Relaxed structures from a DFT study of the aqueous cleavage of the Si-O bond of Si(OH)2F-OSi(OH)3 (a cluster model of SiO2) by OH⁻; 2 further explicit waters

They can include metastable forms and fragments. Learned potentials proposed many of the starting structures.

The reactants' complex (1 F, 10 H, 9 O and 2 Si atoms, charge -1, singlet), relaxed in B3LYP-D4 in a continuum of water:
22
pbc="F F F"
O 1.866 2.676 -1.476
Si 1.019 1.613 -0.558
O 1.712 1.539 0.916
O -0.483 2.247 -0.537
O 1.008 0.13 -1.239
Si 0.305 -1.357 -1.199
O 0.205 -1.958 0.255
O -1.104 -1.291 -2.047
F 1.247 -2.253 -2.171
O -2.521 0.46 -0.425
O -1.886 -1.124 1.654
O 1.749 -0.868 2.064
H 2.833 2.645 -1.43
H 1.758 0.653 1.377
H -1.265 1.64 -0.476
H -2.432 -0.061 0.42
H -1.782 -0.714 -1.628
H -3.442 0.759 -0.472
H -1.53 -0.628 2.407
H -1.079 -1.475 1.167
H 1.194 -1.356 1.374
H 2.626 -1.277 2.025

The products' complex (1 F, 10 H, 9 O and 2 Si atoms, charge -1, singlet), relaxed in B3LYP-D4 in a continuum of water:
22
pbc="F F F"
O 0.482 3.745 0.191
Si 0.167 2.136 0.205
O 1.417 1.528 1.052
O -1.273 1.809 0.96
O 0.006 1.578 -1.305
Si -1.673 -1.416 -0.374
O -2.821 -0.331 0.1
O -0.913 -2.036 0.947
F -2.598 -2.649 -0.895
O -0.692 -0.883 -1.495
O 1.69 -1.154 1.055
O 1.827 -1.604 -1.578
H -0.161 4.334 -0.23
H 1.54 0.544 1.089
H -1.326 1.943 1.919
H -2.431 0.505 0.438
H 0.03 -1.774 1.071
H -0.286 0.602 -1.422
H 2.368 -1.564 1.613
H 1.91 -1.394 0.112
H 1.895 -2.532 -1.846
H 0.842 -1.385 -1.607

An intermediate (1 F, 10 H, 9 O and 2 Si atoms, charge -1, singlet), relaxed in B3LYP-D4 in a continuum of water:
22
pbc="F F F"
O 0.913 -2.548 -1.149
Si 1.089 -0.918 -1.052
O 1.317 -0.405 -2.595
O 2.413 -0.549 -0.131
O -0.204 -0.231 -0.399
Si -0.748 0.75 0.896
O -1.736 -0.514 1.435
O 0.812 0.902 1.529
F -1.356 1.751 2.204
O -1.302 1.903 -0.212
O -0.778 -3.077 0.969
O 0.165 2.102 -2.562
H 0.366 -2.896 -0.402
H 0.995 0.522 -2.719
H 2.137 0.018 0.624
H -2.23 -0.311 2.243
H 0.869 1.442 2.33
H -1.686 2.691 0.198
H -1.128 -2.173 1.166
H -0.335 -3.356 1.784
H 0.786 2.835 -2.434
H -0.358 2.062 -1.723

An intermediate (1 F, 10 H, 9 O and 2 Si atoms, charge -1, singlet), relaxed in B3LYP-D4 in a continuum of water:
22
pbc="F F F"
O 1.523 -2.828 1.244
Si 0.654 -1.424 1.163
O 0.491 -0.949 2.743
O -0.739 -1.501 0.39
O 1.673 -0.398 0.381
Si 1.642 0.774 -0.778
O 0.709 2.097 -0.497
O 2.266 0.42 -2.283
F 3.049 1.533 -0.25
O -0.009 -0.112 -1.571
O -2.026 2.175 -0.555
O -2.665 0.132 1.128
H 1.113 -3.573 1.708
H -0.168 -0.262 2.923
H -0.435 -0.735 -0.848
H -0.271 2.043 -0.612
H 3.179 0.721 -2.4
H 0.22 -0.673 -2.328
H -2.405 1.974 -1.424
H -2.324 1.43 0.031
H -3.514 -0.304 0.967
H -1.962 -0.54 0.868
